Relaxed structures from a DFT study of an adlayer of CO on Al/Sc-terminated Al3Sc(111)

They can include metastable forms and reference structures, such as a clean host or a free molecule. Learned potentials proposed many of the starting structures, and made any amorphous part.

A slab (Al48C8O8Sc16), relaxed in rev-vdW-DF2 with the first 32 atoms held:
80
Lattice="11.5808 0 0 -5.7904 10.0292 0 0 0 25" pbc="T T F"
Sc 0 0 6
Al 2.895 0 6
Sc 5.79 0 6
Al 8.686 0 6
Al -1.448 2.507 6
Al 1.448 2.507 6
Al 4.343 2.507 6
Al 7.238 2.507 6
Sc -2.895 5.015 6
Al 0 5.015 6
Sc 2.895 5.015 6
Al 5.79 5.015 6
Al -4.343 7.522 6
Al -1.448 7.522 6
Al 1.448 7.522 6
Al 4.343 7.522 6
Al 1.448 0.836 8.364
Al 4.343 0.836 8.364
Al 7.238 0.836 8.364
Al 10.133 0.836 8.364
Sc 0 3.343 8.364
Al 2.895 3.343 8.364
Sc 5.79 3.343 8.364
Al 8.686 3.343 8.364
Al -1.448 5.85 8.364
Al 1.448 5.85 8.364
Al 4.343 5.85 8.364
Al 7.238 5.85 8.364
Sc -2.895 8.358 8.364
Al 0 8.358 8.364
Sc 2.895 8.358 8.364
Al 5.79 8.358 8.364
Al 5.818 1.694 10.726
Al -1.441 4.184 10.744
Al 1.443 4.181 10.746
Al 4.347 4.193 10.726
Sc 5.768 6.684 10.747
Al -1.478 9.195 10.722
Al 1.467 9.174 10.727
Al 4.327 9.192 10.745
Al 0.02 1.697 10.761
Sc 2.931 1.696 10.773
Sc 8.704 1.679 10.76
Al 7.235 4.17 10.758
Al -2.919 6.711 10.767
Sc -0.027 6.7 10.763
Al 2.87 6.724 10.76
Al -4.332 9.193 10.774
Sc -0.008 10.009 13.04
Al 1.436 2.503 13.14
Al 5.792 4.945 13.098
Al 0.008 4.98 13.107
Al 4.26 7.581 13.148
Sc 11.541 0.013 13.191
Al 7.238 2.442 13.194
Al -1.359 2.583 13.155
Sc -2.884 5.026 13.197
Sc 2.892 5.046 13.158
Al 7.181 7.503 13.217
Al -1.56 7.629 13.153
Al 1.407 7.556 13.242
Al 2.822 9.942 13.157
Al -2.892 10.018 13.164
Al 4.403 2.503 13.271
C 10.363 0.657 14.942
C 4.073 5.691 14.904
C 7.63 4.395 15.019
C 1.744 4.588 14.972
C -1.75 5.739 14.952
C -4.732 9.493 15.017
C 3.886 2.335 15.217
C 0.042 9.854 15.273
O 4.539 5.944 15.945
O 9.884 0.918 15.974
O 1.306 4.386 16.034
O -1.282 6.05 15.973
O 7.19 4.143 16.067
O -4.292 9.288 16.077
O 3.688 2.267 16.347
O 0.066 9.774 16.418

A slab (Al48C8O8Sc16), relaxed in rev-vdW-DF2 with the first 32 atoms held:
80
Lattice="11.5808 0 0 -5.7904 10.0292 0 0 0 25" pbc="T T F"
Sc 0 0 6
Al 2.895 0 6
Sc 5.79 0 6
Al 8.686 0 6
Al -1.448 2.507 6
Al 1.448 2.507 6
Al 4.343 2.507 6
Al 7.238 2.507 6
Sc -2.895 5.015 6
Al 0 5.015 6
Sc 2.895 5.015 6
Al 5.79 5.015 6
Al -4.343 7.522 6
Al -1.448 7.522 6
Al 1.448 7.522 6
Al 4.343 7.522 6
Al 1.448 0.836 8.364
Al 4.343 0.836 8.364
Al 7.238 0.836 8.364
Al 10.133 0.836 8.364
Sc 0 3.343 8.364
Al 2.895 3.343 8.364
Sc 5.79 3.343 8.364
Al 8.686 3.343 8.364
Al -1.448 5.85 8.364
Al 1.448 5.85 8.364
Al 4.343 5.85 8.364
Al 7.238 5.85 8.364
Sc -2.895 8.358 8.364
Al 0 8.358 8.364
Sc 2.895 8.358 8.364
Al 5.79 8.358 8.364
Al 0.009 1.693 10.748
Al 5.799 1.692 10.728
Al -1.44 4.199 10.747
Al 4.335 4.177 10.727
Sc -0.003 6.711 10.729
Al -1.48 9.182 10.736
Al 1.471 9.184 10.723
Al 4.333 9.191 10.748
Sc 2.902 1.682 10.784
Sc 8.69 1.688 10.767
Al 1.427 4.184 10.754
Al 7.222 4.159 10.757
Al -2.898 6.707 10.776
Al 2.884 6.726 10.758
Sc 5.776 6.665 10.765
Al -4.344 9.189 10.756
Sc -0.003 10.012 13.038
Al 1.393 2.548 13.145
Al -1.365 2.584 13.106
Al 5.773 4.863 13.121
Al -0.025 5.084 13.143
Sc 2.882 5.051 13.141
Al 7.21 7.535 13.139
Al -2.874 9.96 13.143
Al 2.827 9.971 13.137
Sc 11.55 0.028 13.204
Al 7.17 2.466 13.216
Sc 8.656 5.006 13.195
Al -1.464 7.563 13.238
Al 1.445 7.582 13.226
Al 4.283 7.573 13.174
Al 4.32 2.456 13.284
C 4.079 5.611 14.901
C 10.294 0.472 14.966
C -2.136 4.045 15.014
C 1.706 4.693 14.961
C 7.854 5.983 15.009
C -4.652 9.687 15.036
C 3.764 2.29 15.22
C 0.14 9.981 15.273
O 9.783 0.65 15.997
O 1.27 4.54 16.033
O 4.527 5.816 15.962
O -1.824 3.686 16.076
O 7.548 6.348 16.071
O -4.188 9.538 16.093
O 3.557 2.236 16.349
O 0.218 9.965 16.418

A slab (Al48C10O10Sc16), relaxed in rev-vdW-DF2 with the first 32 atoms held:
84
Lattice="11.5808 0 0 -5.7904 10.0292 0 0 0 25" pbc="T T F"
Sc 0 0 6
Al 2.895 0 6
Sc 5.79 0 6
Al 8.686 0 6
Al -1.448 2.507 6
Al 1.448 2.507 6
Al 4.343 2.507 6
Al 7.238 2.507 6
Sc -2.895 5.015 6
Al 0 5.015 6
Sc 2.895 5.015 6
Al 5.79 5.015 6
Al -4.343 7.522 6
Al -1.448 7.522 6
Al 1.448 7.522 6
Al 4.343 7.522 6
Al 1.448 0.836 8.364
Al 4.343 0.836 8.364
Al 7.238 0.836 8.364
Al 10.133 0.836 8.364
Sc 0 3.343 8.364
Al 2.895 3.343 8.364
Sc 5.79 3.343 8.364
Al 8.686 3.343 8.364
Al -1.448 5.85 8.364
Al 1.448 5.85 8.364
Al 4.343 5.85 8.364
Al 7.238 5.85 8.364
Sc -2.895 8.358 8.364
Al 0 8.358 8.364
Sc 2.895 8.358 8.364
Al 5.79 8.358 8.364
Al 5.809 1.679 10.74
Al -1.449 4.176 10.731
Al 1.433 4.176 10.731
Al 4.348 4.204 10.737
Al -2.901 6.706 10.732
Sc -0.003 6.692 10.742
Al 2.879 6.714 10.748
Al -1.46 9.195 10.729
Al 1.459 9.176 10.745
Al 0.001 1.681 10.762
Sc 2.925 1.704 10.803
Sc 8.691 1.674 10.772
Al 7.216 4.177 10.761
Sc 5.788 6.705 10.778
Al -4.332 9.204 10.758
Al 4.33 9.193 10.762
Al 7.222 2.526 13.117
Al -1.407 2.593 13.125
Al 1.394 2.552 13.074
Al -0.022 4.991 13.083
Al 5.784 5.01 13.116
Al -4.239 7.544 13.125
Al -1.485 7.546 13.082
Al 4.223 7.545 13.113
Al 2.85 9.925 13.106
Al -2.876 9.986 13.075
Al 4.415 2.555 13.236
Sc -2.882 5.042 13.192
Sc 2.854 5.023 13.169
Al 1.441 7.527 13.2
Sc -0.001 10.014 13.163
Sc -5.788 10.027 13.31
C 1.381 0.758 14.849
C 1.63 4.308 14.851
C 5.904 8.523 14.92
C -1.145 9.28 14.889
C 6.8 0.564 15.033
C 10.399 0.814 14.981
C 7.565 4.496 15.002
C -1.72 5.652 14.968
C 3.754 5.644 15.081
C 4.336 2.531 15.252
O 1.881 1.039 15.872
O 1.167 4.021 15.89
O -1.602 9.011 15.933
O 9.989 1.13 16.023
O -1.228 5.923 15.987
O 5.977 7.983 15.954
O 7.154 0.805 16.112
O 7.114 4.276 16.053
O 4.088 5.852 16.17
O 4.449 2.601 16.389

A slab (Al48C10O10Sc16), relaxed in rev-vdW-DF2 with the first 32 atoms held:
84
Lattice="11.5808 0 0 -5.7904 10.0292 0 0 0 25" pbc="T T F"
Sc 0 0 6
Al 2.895 0 6
Sc 5.79 0 6
Al 8.686 0 6
Al -1.448 2.507 6
Al 1.448 2.507 6
Al 4.343 2.507 6
Al 7.238 2.507 6
Sc -2.895 5.015 6
Al 0 5.015 6
Sc 2.895 5.015 6
Al 5.79 5.015 6
Al -4.343 7.522 6
Al -1.448 7.522 6
Al 1.448 7.522 6
Al 4.343 7.522 6
Al 1.448 0.836 8.364
Al 4.343 0.836 8.364
Al 7.238 0.836 8.364
Al 10.133 0.836 8.364
Sc 0 3.343 8.364
Al 2.895 3.343 8.364
Sc 5.79 3.343 8.364
Al 8.686 3.343 8.364
Al -1.448 5.85 8.364
Al 1.448 5.85 8.364
Al 4.343 5.85 8.364
Al 7.238 5.85 8.364
Sc -2.895 8.358 8.364
Al 0 8.358 8.364
Sc 2.895 8.358 8.364
Al 5.79 8.358 8.364
Al 5.784 1.705 10.75
Al -1.424 4.174 10.747
Al 1.442 4.183 10.729
Al 4.366 4.174 10.747
Al 7.232 4.184 10.729
Al -2.876 6.694 10.729
Al 2.914 6.694 10.729
Al -4.337 9.213 10.727
Al -1.461 9.194 10.741
Al 1.453 9.213 10.727
Al 4.33 9.194 10.74
Al -0.006 1.705 10.75
Sc 2.902 1.684 10.759
Sc 8.693 1.684 10.759
Sc 0.025 6.711 10.805
Sc 5.815 6.711 10.805
Al 1.404 2.531 13.098
Al 7.194 2.532 13.098
Al -0.011 4.942 13.093
Al 5.78 4.942 13.092
Al -1.517 7.563 13.086
Al 4.273 7.563 13.086
Al -2.901 9.997 13.089
Al 2.889 9.997 13.088
Sc -0.002 0.03 13.164
Sc 5.789 0.03 13.164
Al -1.417 2.527 13.215
Al 4.374 2.527 13.215
Sc 2.903 4.996 13.156
Sc 8.693 4.996 13.157
Al -4.301 7.555 13.24
Al 1.489 7.555 13.24
C 1.124 0.685 14.945
C 6.917 0.686 14.944
C -1.729 5.602 14.932
C 4.061 5.604 14.932
C 4.656 9.45 14.946
C -1.133 9.453 14.948
C 1.853 4.316 14.958
C 7.642 4.317 14.958
C 1.361 7.464 15.246
C 7.152 7.464 15.245
O 1.592 0.942 15.981
O 7.386 0.944 15.979
O 1.422 4.058 16.012
O 7.21 4.059 16.011
O -1.292 5.855 15.984
O 4.499 5.858 15.983
O -1.574 9.198 15.999
O 4.216 9.194 15.997
O 1.386 7.468 16.391
O 7.176 7.468 16.39

A slab (Al48C10O10Sc16), relaxed in rev-vdW-DF2 with the first 32 atoms held:
84
Lattice="11.5808 0 0 -5.7904 10.0292 0 0 0 25" pbc="T T F"
Sc 0 0 6
Al 2.895 0 6
Sc 5.79 0 6
Al 8.686 0 6
Al -1.448 2.507 6
Al 1.448 2.507 6
Al 4.343 2.507 6
Al 7.238 2.507 6
Sc -2.895 5.015 6
Al 0 5.015 6
Sc 2.895 5.015 6
Al 5.79 5.015 6
Al -4.343 7.522 6
Al -1.448 7.522 6
Al 1.448 7.522 6
Al 4.343 7.522 6
Al 1.448 0.836 8.364
Al 4.343 0.836 8.364
Al 7.238 0.836 8.364
Al 10.133 0.836 8.364
Sc 0 3.343 8.364
Al 2.895 3.343 8.364
Sc 5.79 3.343 8.364
Al 8.686 3.343 8.364
Al -1.448 5.85 8.364
Al 1.448 5.85 8.364
Al 4.343 5.85 8.364
Al 7.238 5.85 8.364
Sc -2.895 8.358 8.364
Al 0 8.358 8.364
Sc 2.895 8.358 8.364
Al 5.79 8.358 8.364
Al 5.807 1.679 10.74
Al -1.45 4.175 10.732
Al 1.431 4.175 10.731
Al 4.346 4.203 10.737
Al -2.902 6.706 10.733
Sc -0.004 6.691 10.743
Al 2.878 6.713 10.748
Al -1.461 9.195 10.729
Al 1.458 9.176 10.745
Al 0 1.68 10.762
Sc 2.924 1.704 10.802
Sc 8.689 1.674 10.773
Al 7.215 4.176 10.76
Sc 5.788 6.705 10.778
Al -4.333 9.204 10.758
Al 4.329 9.191 10.762
Al 1.393 2.549 13.074
Al 7.221 2.525 13.116
Al -1.408 2.592 13.126
Al -0.025 4.991 13.085
Al 5.781 5.01 13.115
Al -4.24 7.544 13.125
Al -1.488 7.546 13.082
Al 4.222 7.543 13.113
Al 2.848 9.924 13.107
Al -2.879 9.985 13.076
Al 4.411 2.554 13.236
Sc -2.886 5.04 13.192
Sc 2.851 5.022 13.169
Al 1.441 7.528 13.2
Sc -0.002 10.014 13.163
Sc 5.787 10.025 13.309
C 1.62 4.304 14.845
C 1.367 0.742 14.861
C 5.878 8.514 14.915
C -1.133 9.274 14.895
C 6.792 0.596 15.025
C 10.387 0.815 14.974
C 7.554 4.493 14.997
C -1.727 5.643 14.972
C 3.747 5.626 15.088
C 4.32 2.52 15.251
O 1.864 1.016 15.886
O 1.157 4.016 15.885
O 5.944 7.973 15.949
O -1.586 9.004 15.939
O 9.975 1.132 16.015
O 7.099 4.271 16.046
O -1.238 5.911 15.993
O 7.142 0.849 16.103
O 4.08 5.827 16.178
O 4.423 2.582 16.389

A slab (Al48C10O10Sc16), relaxed in rev-vdW-DF2 with the first 32 atoms held:
84
Lattice="11.5808 0 0 -5.7904 10.0292 0 0 0 25" pbc="T T F"
Sc 0 0 6
Al 2.895 0 6
Sc 5.79 0 6
Al 8.686 0 6
Al -1.448 2.507 6
Al 1.448 2.507 6
Al 4.343 2.507 6
Al 7.238 2.507 6
Sc -2.895 5.015 6
Al 0 5.015 6
Sc 2.895 5.015 6
Al 5.79 5.015 6
Al -4.343 7.522 6
Al -1.448 7.522 6
Al 1.448 7.522 6
Al 4.343 7.522 6
Al 1.448 0.836 8.364
Al 4.343 0.836 8.364
Al 7.238 0.836 8.364
Al 10.133 0.836 8.364
Sc 0 3.343 8.364
Al 2.895 3.343 8.364
Sc 5.79 3.343 8.364
Al 8.686 3.343 8.364
Al -1.448 5.85 8.364
Al 1.448 5.85 8.364
Al 4.343 5.85 8.364
Al 7.238 5.85 8.364
Sc -2.895 8.358 8.364
Al 0 8.358 8.364
Sc 2.895 8.358 8.364
Al 5.79 8.358 8.364
Al 5.798 1.69 10.722
Al 1.432 4.179 10.737
Al 4.353 4.192 10.72
Al 7.225 4.182 10.738
Al 2.903 6.704 10.722
Al -1.463 9.194 10.737
Al 1.458 9.206 10.72
Al 4.33 9.197 10.738
Al -0.002 1.696 10.759
Sc 2.919 1.698 10.796
Sc 8.691 1.686 10.762
Al -1.436 4.181 10.756
Al -2.897 6.711 10.759
Sc 0.024 6.712 10.796
Sc 5.796 6.701 10.762
Al -4.332 9.196 10.756
Sc 5.79 0.01 13.127
Al 1.378 2.53 13.106
Al 7.193 2.538 13.088
Al -0.027 4.965 13.1
Sc 2.895 5.024 13.127
Al 5.781 4.977 13.086
Al -1.517 7.545 13.106
Al 4.298 7.552 13.088
Al -2.921 9.98 13.1
Al 2.886 9.991 13.086
Sc 11.564 0.001 13.188
Al -1.415 2.537 13.229
Al 4.386 2.542 13.242
Sc 8.669 5.015 13.188
Al -4.311 7.551 13.229
Al 1.491 7.557 13.242
C 6.93 0.664 14.897
C 1.783 4.385 14.907
C 7.503 4.359 14.931
C 4.032 5.676 14.899
C -1.109 9.4 14.909
C 4.608 9.373 14.931
C 1.065 0.557 15.03
C -1.831 5.573 15.03
C 4.189 2.443 15.248
C 1.295 7.457 15.249
O 7.376 0.925 15.944
O 4.477 5.936 15.947
O 1.36 4.14 15.971
O 7.034 4.087 15.967
O 4.139 9.102 15.967
O -1.53 9.156 15.973
O 1.5 0.791 16.081
O -1.396 5.807 16.081
O 4.163 2.438 16.393
O 1.271 7.451 16.393

A slab (Al48C12O12Sc16), relaxed in rev-vdW-DF2 with the first 32 atoms held:
88
Lattice="11.5808 0 0 -5.7904 10.0292 0 0 0 25" pbc="T T F"
Sc 0 0 6
Al 2.895 0 6
Sc 5.79 0 6
Al 8.686 0 6
Al -1.448 2.507 6
Al 1.448 2.507 6
Al 4.343 2.507 6
Al 7.238 2.507 6
Sc -2.895 5.015 6
Al 0 5.015 6
Sc 2.895 5.015 6
Al 5.79 5.015 6
Al -4.343 7.522 6
Al -1.448 7.522 6
Al 1.448 7.522 6
Al 4.343 7.522 6
Al 1.448 0.836 8.364
Al 4.343 0.836 8.364
Al 7.238 0.836 8.364
Al 10.133 0.836 8.364
Sc 0 3.343 8.364
Al 2.895 3.343 8.364
Sc 5.79 3.343 8.364
Al 8.686 3.343 8.364
Al -1.448 5.85 8.364
Al 1.448 5.85 8.364
Al 4.343 5.85 8.364
Al 7.238 5.85 8.364
Sc -2.895 8.358 8.364
Al 0 8.358 8.364
Sc 2.895 8.358 8.364
Al 5.79 8.358 8.364
Al 5.794 1.684 10.726
Al -1.441 4.17 10.713
Al 7.212 4.172 10.735
Al -2.892 6.699 10.726
Al -1.475 9.186 10.734
Al 1.453 9.185 10.713
Al 0.008 1.684 10.763
Sc 2.919 1.681 10.804
Sc 8.683 1.672 10.763
Al 1.469 4.184 10.756
Al 4.344 4.215 10.762
Sc -0.004 6.686 10.761
Al 2.903 6.698 10.764
Sc 5.813 6.697 10.806
Al -4.343 9.229 10.76
Al 4.362 9.198 10.757
Al -0.054 4.931 13.041
Al 2.836 9.943 13.044
Al 7.187 2.533 13.081
Al -1.438 2.576 13.082
Al 1.416 2.598 13.056
Sc -2.873 4.996 13.14
Al 5.787 4.955 13.105
Al -1.498 7.547 13.08
Al 1.45 7.587 13.083
Al 4.309 7.613 13.06
Al -2.901 9.971 13.103
Sc 0.018 10.01 13.14
Al 4.4 2.518 13.212
Al -4.285 7.534 13.215
Sc 11.525 0.092 13.393
Sc 2.845 5.109 13.397
C 7.007 0.572 14.895
C -1.661 5.602 14.882
C 1.416 0.455 14.997
C 10.685 1.363 14.992
C 1.922 3.968 15.047
C 7.81 4.183 14.971
C 4.327 5.455 14.997
C 2.042 6.399 14.999
C 4.841 8.965 15.048
C -0.901 9.203 14.963
C 4.421 2.344 15.218
C 7.331 7.358 15.22
O 7.47 0.794 15.943
O -1.19 5.831 15.926
O 1.946 0.62 16.024
O 10.383 1.834 16.015
O 7.455 3.874 16.036
O 4.861 5.615 16.024
O 1.756 6.881 16.021
O -1.264 8.899 16.027
O 1.513 3.587 16.069
O 4.447 8.582 16.076
O 4.572 2.292 16.353
O -4.093 7.306 16.354

A slab (Al48C12O12Sc16), relaxed in rev-vdW-DF2 with the first 32 atoms held:
88
Lattice="11.5808 0 0 -5.7904 10.0292 0 0 0 25" pbc="T T F"
Sc 0 0 6
Al 2.895 0 6
Sc 5.79 0 6
Al 8.686 0 6
Al -1.448 2.507 6
Al 1.448 2.507 6
Al 4.343 2.507 6
Al 7.238 2.507 6
Sc -2.895 5.015 6
Al 0 5.015 6
Sc 2.895 5.015 6
Al 5.79 5.015 6
Al -4.343 7.522 6
Al -1.448 7.522 6
Al 1.448 7.522 6
Al 4.343 7.522 6
Al 1.448 0.836 8.364
Al 4.343 0.836 8.364
Al 7.238 0.836 8.364
Al 10.133 0.836 8.364
Sc 0 3.343 8.364
Al 2.895 3.343 8.364
Sc 5.79 3.343 8.364
Al 8.686 3.343 8.364
Al -1.448 5.85 8.364
Al 1.448 5.85 8.364
Al 4.343 5.85 8.364
Al 7.238 5.85 8.364
Sc -2.895 8.358 8.364
Al 0 8.358 8.364
Sc 2.895 8.358 8.364
Al 5.79 8.358 8.364
Al -0.032 1.688 10.722
Al 5.758 1.688 10.722
Al -1.448 4.179 10.731
Al 1.418 4.199 10.722
Al 4.343 4.179 10.731
Al 7.208 4.199 10.722
Al -2.927 6.702 10.722
Al 2.863 6.702 10.722
Al -4.343 9.194 10.731
Al -1.477 9.214 10.722
Al 1.447 9.194 10.731
Al 4.313 9.214 10.722
Sc 2.851 1.697 10.812
Sc 8.642 1.697 10.812
Sc -0.044 6.712 10.812
Sc 5.746 6.712 10.812
Sc 5.774 0.01 13.127
Sc 11.565 0.01 13.127
Al -1.407 2.54 13.099
Al 4.383 2.54 13.1
Al -0.008 4.965 13.099
Sc 2.879 5.025 13.127
Al 5.783 4.965 13.1
Sc 8.67 5.025 13.127
Al -4.303 7.555 13.1
Al 1.488 7.555 13.099
Al -2.903 9.979 13.1
Al 2.887 9.979 13.099
Al 1.385 2.545 13.235
Al 7.175 2.545 13.235
Al -1.511 7.559 13.235
Al 4.28 7.559 13.234
C 4.662 0.654 14.912
C 10.451 0.654 14.911
C -1.796 4.383 14.902
C 3.993 4.383 14.902
C 1.766 5.669 14.911
C 7.557 5.668 14.912
C -4.693 9.398 14.902
C 1.099 9.397 14.902
C 1.495 2.483 15.246
C 7.287 2.482 15.246
C -1.399 7.497 15.246
C 4.391 7.497 15.245
O 4.235 0.901 15.972
O 10.024 0.901 15.971
O -1.374 4.139 15.967
O 4.414 4.14 15.968
O 1.338 5.916 15.971
O 7.13 5.915 15.972
O -4.271 9.155 15.968
O 1.521 9.154 15.967
O 1.47 2.499 16.39
O 7.264 2.496 16.39
O -1.422 7.511 16.39
O 4.366 7.513 16.39

A slab (Al48C12O12Sc16), relaxed in rev-vdW-DF2 with the first 32 atoms held:
88
Lattice="11.5808 0 0 -5.7904 10.0292 0 0 0 25" pbc="T T F"
Sc 0 0 6
Al 2.895 0 6
Sc 5.79 0 6
Al 8.686 0 6
Al -1.448 2.507 6
Al 1.448 2.507 6
Al 4.343 2.507 6
Al 7.238 2.507 6
Sc -2.895 5.015 6
Al 0 5.015 6
Sc 2.895 5.015 6
Al 5.79 5.015 6
Al -4.343 7.522 6
Al -1.448 7.522 6
Al 1.448 7.522 6
Al 4.343 7.522 6
Al 1.448 0.836 8.364
Al 4.343 0.836 8.364
Al 7.238 0.836 8.364
Al 10.133 0.836 8.364
Sc 0 3.343 8.364
Al 2.895 3.343 8.364
Sc 5.79 3.343 8.364
Al 8.686 3.343 8.364
Al -1.448 5.85 8.364
Al 1.448 5.85 8.364
Al 4.343 5.85 8.364
Al 7.238 5.85 8.364
Sc -2.895 8.358 8.364
Al 0 8.358 8.364
Sc 2.895 8.358 8.364
Al 5.79 8.358 8.364
Al 5.805 1.686 10.725
Al -1.433 4.197 10.711
Al 1.443 4.175 10.724
Al 4.365 4.204 10.718
Al 7.218 4.175 10.738
Al -2.889 6.694 10.724
Al 2.908 6.704 10.715
Al -4.364 9.244 10.742
Al -1.483 9.185 10.74
Al 1.444 9.205 10.714
Al 0.013 1.681 10.774
Sc 2.943 1.699 10.778
Sc 8.703 1.687 10.78
Sc 0.021 6.709 10.798
Sc 5.807 6.715 10.817
Al 4.325 9.198 10.78
Al 1.452 2.546 13.055
Al 7.214 2.505 13.103
Al -1.341 2.633 13.089
Al 0 4.974 13.082
Sc 2.901 5.016 13.115
Al 5.786 4.969 13.093
Sc 8.695 4.995 13.137
Al -1.516 7.532 13.093
Al 4.254 7.543 13.108
Al -2.953 10.015 13.088
Sc -0.043 10.016 13.131
Al 2.784 9.954 13.083
Al 4.41 2.548 13.202
Al 1.469 7.54 13.249
Al -4.279 7.566 13.219
Sc 11.431 0.066 13.387
C 1.743 4.322 14.843
C -1.228 9.276 14.825
C 10.244 1.228 14.86
C 7.591 4.231 14.876
C 6.719 0.547 15.024
C -1.801 5.508 14.98
C 4 5.504 14.954
C 4.724 8.912 15.006
C 1.143 0.514 15.119
C 4.192 2.382 15.199
C 7.219 7.361 15.224
C 1.285 7.396 15.257
O 9.796 1.618 15.873
O 1.311 4.049 15.9
O 7.164 3.956 15.932
O -1.646 9.007 15.892
O -1.383 5.719 16.044
O 4.423 5.67 16.026
O 4.314 8.567 16.047
O 7.066 0.747 16.113
O 1.625 0.716 16.154
O 4.177 2.355 16.344
O 7.268 7.254 16.363
O 1.263 7.363 16.4

A slab (Al48C12O12Sc16), relaxed in rev-vdW-DF2 with the first 32 atoms held:
88
Lattice="11.5808 0 0 -5.7904 10.0292 0 0 0 25" pbc="T T F"
Sc 0 0 6
Al 2.895 0 6
Sc 5.79 0 6
Al 8.686 0 6
Al -1.448 2.507 6
Al 1.448 2.507 6
Al 4.343 2.507 6
Al 7.238 2.507 6
Sc -2.895 5.015 6
Al 0 5.015 6
Sc 2.895 5.015 6
Al 5.79 5.015 6
Al -4.343 7.522 6
Al -1.448 7.522 6
Al 1.448 7.522 6
Al 4.343 7.522 6
Al 1.448 0.836 8.364
Al 4.343 0.836 8.364
Al 7.238 0.836 8.364
Al 10.133 0.836 8.364
Sc 0 3.343 8.364
Al 2.895 3.343 8.364
Sc 5.79 3.343 8.364
Al 8.686 3.343 8.364
Al -1.448 5.85 8.364
Al 1.448 5.85 8.364
Al 4.343 5.85 8.364
Al 7.238 5.85 8.364
Sc -2.895 8.358 8.364
Al 0 8.358 8.364
Sc 2.895 8.358 8.364
Al 5.79 8.358 8.364
Sc 2.94 1.731 10.741
Al 5.789 1.679 10.723
Al 1.373 4.13 10.715
Al 4.322 4.199 10.703
Al -2.859 6.608 10.712
Al 2.907 6.69 10.734
Al 1.463 9.187 10.732
Al -4.391 9.308 10.714
Al -0.016 1.645 10.787
Sc 8.653 1.667 10.755
Al -1.47 4.149 10.775
Al 7.187 4.164 10.809
Sc 0.035 6.682 10.777
Al -1.498 9.17 10.758
Sc 5.811 6.7 10.856
Al 4.338 9.202 10.883
Al -3.94 7.832 12.829
Al 2.857 0.123 13.134
Al 1.338 2.364 13.128
Al 7.104 2.48 13.09
Al 5.569 4.78 13.137
Al -0.106 4.898 13.114
Sc 2.72 4.907 13.076
Al -1.404 7.455 13.126
Sc -0.036 9.99 13.096
Al -1.405 2.434 13.151
Al 4.1 7.43 13.156
Al 1.414 7.5 13.249
Al 2.863 9.999 13.179
Al 4.271 2.454 13.289
Sc 8.559 4.996 13.376
C 6.012 6.959 13.357
Sc 5.713 9.771 13.84
O 6.55 5.859 14.196
C 1.559 4.39 14.845
C -1.259 9.291 14.783
C 3.739 5.465 14.923
C 6.659 0.46 15.027
C 8.491 3.46 14.97
C 3.644 2.168 15.203
C -2.113 5.757 15.249
C 1.039 7.313 15.226
C 4.194 9.12 15.297
C -0.127 1.209 15.518
C -4.787 8.675 15.462
O 1.126 4.226 15.925
O -1.658 9.061 15.867
O 8.521 2.893 15.99
O 4.106 5.668 16.009
O 6.957 0.615 16.137
O 3.555 8.804 16.215
O 3.467 2.106 16.338
O -1.732 6.016 16.307
O -4.368 8.038 16.318
O 0.912 7.264 16.362
O -0.182 1.823 16.489

A slab (Al48C13O13Sc16), relaxed in rev-vdW-DF2 with the first 32 atoms held:
90
Lattice="11.5808 0 0 -5.7904 10.0292 0 0 0 25" pbc="T T F"
Sc 0 0 6
Al 2.895 0 6
Sc 5.79 0 6
Al 8.686 0 6
Al -1.448 2.507 6
Al 1.448 2.507 6
Al 4.343 2.507 6
Al 7.238 2.507 6
Sc -2.895 5.015 6
Al 0 5.015 6
Sc 2.895 5.015 6
Al 5.79 5.015 6
Al -4.343 7.522 6
Al -1.448 7.522 6
Al 1.448 7.522 6
Al 4.343 7.522 6
Al 1.448 0.836 8.364
Al 4.343 0.836 8.364
Al 7.238 0.836 8.364
Al 10.133 0.836 8.364
Sc 0 3.343 8.364
Al 2.895 3.343 8.364
Sc 5.79 3.343 8.364
Al 8.686 3.343 8.364
Al -1.448 5.85 8.364
Al 1.448 5.85 8.364
Al 4.343 5.85 8.364
Al 7.238 5.85 8.364
Sc -2.895 8.358 8.364
Al 0 8.358 8.364
Sc 2.895 8.358 8.364
Al 5.79 8.358 8.364
Al 5.784 1.681 10.706
Sc 8.659 1.669 10.684
Al -1.438 4.188 10.716
Al -2.88 6.684 10.744
Al -1.466 9.18 10.73
Al 1.448 9.166 10.683
Al 0.022 1.675 10.778
Sc 2.926 1.668 10.843
Al 1.46 4.174 10.761
Al 4.354 4.213 10.773
Al 7.239 4.181 10.779
Sc 0.001 6.687 10.764
Al 2.909 6.716 10.791
Sc 5.82 6.699 10.815
Al -4.307 9.21 10.752
Al 4.417 9.214 10.8
C 10.177 0.85 12.051
Al -0.021 4.899 12.996
Al 2.905 9.893 13.049
Al 7.107 2.517 13.137
Al 1.458 2.61 13.128
Al 5.791 4.933 13.11
Al -1.481 7.56 13.08
Al 1.433 7.564 13.063
Al 4.352 7.584 13.135
Sc 0.063 10.017 13.101
Al -1.284 2.496 13.185
Al -4.279 7.539 13.186
Al -2.884 9.963 13.151
Al 4.373 2.486 13.302
Sc -2.861 5.003 13.307
Sc 2.876 5.128 13.361
Sc 0.044 0.027 13.672
O 8.704 2.9 13.847
C -1.4 5.684 14.83
C 7.033 0.575 14.854
C 4.347 5.525 14.943
C 2.15 6.52 14.935
C -0.797 9.222 14.952
C 1.617 0.618 15.108
C 1.991 4.074 15.077
C -0.69 1.409 15.235
C -4.151 7.615 15.183
C 4.547 2.459 15.315
C 7.764 4.782 15.348
C 4.914 8.985 15.386
O -0.867 5.96 15.838
O 7.489 0.818 15.902
O 4.864 5.722 15.978
O 1.942 7.013 15.975
O -1.119 8.924 16.03
O 2.232 0.863 16.073
O 1.606 3.746 16.125
O -0.939 1.994 16.207
O -3.916 7.693 16.308
O 4.831 2.494 16.424
O 7.461 4.534 16.423
O 4.469 8.591 16.378
